Relaxed crystal structures

Pb7HgI16 (C2/m), relaxed in rev-vdW-DF2:
{"group": "C2/m", "cell": {"a": 15.739, "b": 18.159, "c": 10.523, "beta": 138.23}, "sites": [["Hg", "2a", 0, 0, 0], ["Pb", "2b", 0, 0.5, 0], ["Pb", "4g", 0, 0.2494, 0], ["Pb", "8j", 0.2502, 0.1245, 0.0044], ["I", "4i", 0.2924, 0, 0.2665], ["I", "8j", 0.3031, 0.2525, 0.2739], ["I", "4i", 0.3019, 0.5, 0.2684], ["I", "8j", 0.051, 0.1176, 0.2594], ["I", "8j", 0.0519, 0.3745, 0.2721]]}

HgI2 (C2/m), no spin, relaxed in rev-vdW-DF2:
{"group": "C2/m", "cell": {"a": 7.485, "b": 4.602, "c": 7.004, "beta": 81.27}, "sites": [["Hg", "2a", 0, 0, 0], ["I", "4i", 0.2219, 0, 0.2677]]}

Pb7CuI16 (C2/m), relaxed in rev-vdW-DF2:
{"group": "C2/m", "cell": {"a": 15.701, "b": 18.056, "c": 10.414, "beta": 137.98}, "sites": [["Cu", "2a", 0, 0, 0], ["Pb", "2b", 0, 0.5, 0], ["Pb", "4g", 0, 0.2494, 0], ["Pb", "8j", 0.2535, 0.1227, 0.015], ["I", "4i", 0.3019, 0, 0.2776], ["I", "8j", 0.3028, 0.2545, 0.2775], ["I", "4i", 0.3006, 0.5, 0.267], ["I", "8j", 0.0467, 0.1045, 0.2346], ["I", "8j", 0.0524, 0.3737, 0.275]]}

Pb7PtI16 (C2/m), relaxed in rev-vdW-DF2:
{"group": "C2/m", "cell": {"a": 15.764, "b": 18.06, "c": 10.32, "beta": 136.86}, "sites": [["Pt", "2a", 0, 0, 0], ["Pb", "2b", 0, 0.5, 0], ["Pb", "4g", 0, 0.2513, 0], ["Pb", "8j", 0.2546, 0.1218, 0.0189], ["I", "4i", 0.3213, 0, 0.2932], ["I", "8j", 0.2972, 0.2547, 0.2746], ["I", "4i", 0.2948, 0.5, 0.2628], ["I", "8j", 0.0431, 0.1019, 0.2282], ["I", "8j", 0.0475, 0.3732, 0.272]]}

Pb7PtI16 (P-1), relaxed in rev-vdW-DF2:
{"group": "P-1", "cell": {"a": 12.048, "b": 11.959, "c": 8.417, "alpha": 59.22, "beta": 82.57, "gamma": 97.37}, "sites": [["Pt", "1a", 0, 0, 0], ["Pb", "1e", 0.5, 0.5, 0], ["Pb", "2i", 0.7451, 0.2424, 0.022], ["Pb", "2i", 0.1226, 0.3592, 0.0222], ["Pb", "2i", 0.3657, 0.1172, 0.0294], ["I", "2i", 0.1453, 0.0702, 0.3118], ["I", "2i", 0.8797, 0.32, 0.2754], ["I", "2i", 0.3808, 0.8084, 0.2608], ["I", "2i", 0.6313, 0.5686, 0.2619], ["I", "2i", 0.7967, 0.9389, 0.2228], ["I", "2i", 0.0106, 0.7471, 0.2191], ["I", "2i", 0.501, 0.1874, 0.2902], ["I", "2i", 0.2516, 0.4497, 0.267]]}

AgPb7I16 (C2/m), relaxed in rev-vdW-DF2:
{"group": "C2/m", "cell": {"a": 15.72, "b": 18.094, "c": 10.421, "beta": 138}, "sites": [["Ag", "2a", 0, 0, 0], ["Pb", "2b", 0, 0.5, 0], ["Pb", "4g", 0, 0.2496, 0], ["Pb", "8j", 0.2532, 0.1232, 0.0136], ["I", "4i", 0.3026, 0, 0.278], ["I", "8j", 0.3028, 0.2543, 0.2772], ["I", "4i", 0.3005, 0.5, 0.2662], ["I", "8j", 0.0487, 0.1114, 0.2492], ["I", "8j", 0.0524, 0.3741, 0.2747]]}

Pb7PtI16 (C2/m), no spin, relaxed in rev-vdW-DF2:
{"group": "C2/m", "cell": {"a": 14.304, "b": 9.064, "c": 15.473, "beta": 82.73}, "sites": [["Pt", "2a", 0, 0, 0], ["Pb", "2b", 0, 0.5, 0], ["Pb", "2c", 0, 0, 0.5], ["Pb", "2d", 0, 0.5, 0.5], ["Pb", "8j", 0.0347, 0.2377, 0.2426], ["I", "4i", 0.1841, 0, 0.16], ["I", "4i", 0.1518, 0.5, 0.1371], ["I", "8j", 0.1058, 0.2054, 0.9145], ["I", "8j", 0.1449, 0.2498, 0.4112], ["I", "4i", 0.1163, 0, 0.6657], ["I", "4i", 0.1084, 0.5, 0.672]]}

Pb7PtI16 (P-1), no spin, relaxed in rev-vdW-DF2:
{"group": "P-1", "cell": {"a": 11.974, "b": 11.982, "c": 8.275, "alpha": 65.15, "beta": 111.92, "gamma": 97.84}, "sites": [["Pt", "1a", 0, 0, 0], ["Pb", "1e", 0.5, 0.5, 0], ["Pb", "2i", 0.7542, 0.2444, 0.0283], ["Pb", "2i", 0.1288, 0.3611, 0.0282], ["Pb", "2i", 0.3693, 0.1179, 0.035], ["I", "2i", 0.2521, 0.1061, 0.3273], ["I", "2i", 0.9794, 0.3569, 0.2815], ["I", "2i", 0.4766, 0.8399, 0.2472], ["I", "2i", 0.7295, 0.6012, 0.2591], ["I", "2i", 0.8849, 0.9674, 0.2344], ["I", "2i", 0.0908, 0.7737, 0.2173], ["I", "2i", 0.6017, 0.2215, 0.2869], ["I", "2i", 0.3488, 0.4834, 0.2658]]}

Pb6PtI14 (P-1), relaxed in rev-vdW-DF2:
{"group": "P-1", "cell": {"a": 12.018, "b": 11.941, "c": 8.313, "alpha": 61.01, "beta": 93.19, "gamma": 120.02}, "sites": [["Pt", "1a", 0, 0, 0], ["Pb", "2i", 0.1449, 0.4265, 0.014], ["Pb", "2i", 0.4188, 0.272, 0.0171], ["Pb", "2i", 0.2806, 0.8579, 0.0266], ["I", "2i", 0.215, 0.9269, 0.3154], ["I", "2i", 0.9207, 0.0542, 0.2308], ["I", "2i", 0.8123, 0.7082, 0.226], ["I", "2i", 0.3395, 0.3647, 0.2765], ["I", "2i", 0.0429, 0.5023, 0.2725], ["I", "2i", 0.48, 0.7886, 0.2706], ["I", "2i", 0.6254, 0.2254, 0.2551]]}

Pb7PdI16 (P-1), no spin, relaxed in rev-vdW-DF2:
{"group": "P-1", "cell": {"a": 11.985, "b": 11.977, "c": 8.269, "alpha": 65.3, "beta": 112.43, "gamma": 97.72}, "sites": [["Pd", "1a", 0, 0, 0], ["Pb", "1e", 0.5, 0.5, 0], ["Pb", "2i", 0.754, 0.2449, 0.0219], ["Pb", "2i", 0.1285, 0.3636, 0.023], ["Pb", "2i", 0.3705, 0.1199, 0.0282], ["I", "2i", 0.2471, 0.1037, 0.3138], ["I", "2i", 0.9808, 0.3539, 0.2808], ["I", "2i", 0.4781, 0.8417, 0.2537], ["I", "2i", 0.7311, 0.5988, 0.2638], ["I", "2i", 0.8846, 0.9689, 0.2349], ["I", "2i", 0.0913, 0.7715, 0.2215], ["I", "2i", 0.6039, 0.2212, 0.2841], ["I", "2i", 0.3511, 0.4813, 0.2679]]}

Pb7PtI16 (P-1), no spin, relaxed in rev-vdW-DF2:
{"group": "P-1", "cell": {"a": 15.816, "b": 9.044, "c": 8.452, "alpha": 74.19, "beta": 60.72, "gamma": 89.94}, "sites": [["Pt", "1a", 0, 0, 0], ["Pb", "1c", 0, 0.5, 0], ["Pb", "1d", 0.5, 0, 0], ["Pb", "1e", 0.5, 0.5, 0], ["Pb", "2i", 0.2451, 0.2365, 0.0177], ["Pb", "2i", 0.2445, 0.7517, 0.0256], ["I", "2i", 0.1081, 0.9238, 0.3071], ["I", "2i", 0.0918, 0.4286, 0.2762], ["I", "2i", 0.8719, 0.1483, 0.2194], ["I", "2i", 0.8744, 0.7383, 0.2282], ["I", "2i", 0.3464, 0.1809, 0.2749], ["I", "2i", 0.3453, 0.6766, 0.2856], ["I", "2i", 0.5978, 0.9341, 0.2665], ["I", "2i", 0.6011, 0.4327, 0.2613]]}

Pb7PtI16 (P-1), relaxed in rev-vdW-DF2:
{"group": "P-1", "cell": {"a": 11.973, "b": 11.981, "c": 8.276, "alpha": 65.11, "beta": 111.9, "gamma": 97.83}, "sites": [["Pt", "1a", 0, 0, 0], ["Pb", "1e", 0.5, 0.5, 0], ["Pb", "2i", 0.7542, 0.2446, 0.0277], ["Pb", "2i", 0.1288, 0.3612, 0.028], ["Pb", "2i", 0.3692, 0.118, 0.0346], ["I", "2i", 0.2522, 0.106, 0.327], ["I", "2i", 0.9793, 0.3567, 0.2813], ["I", "2i", 0.4765, 0.8399, 0.2475], ["I", "2i", 0.7295, 0.6009, 0.2594], ["I", "2i", 0.8848, 0.9675, 0.2344], ["I", "2i", 0.0906, 0.7735, 0.2176], ["I", "2i", 0.6016, 0.2213, 0.2866], ["I", "2i", 0.3488, 0.4831, 0.266]]}
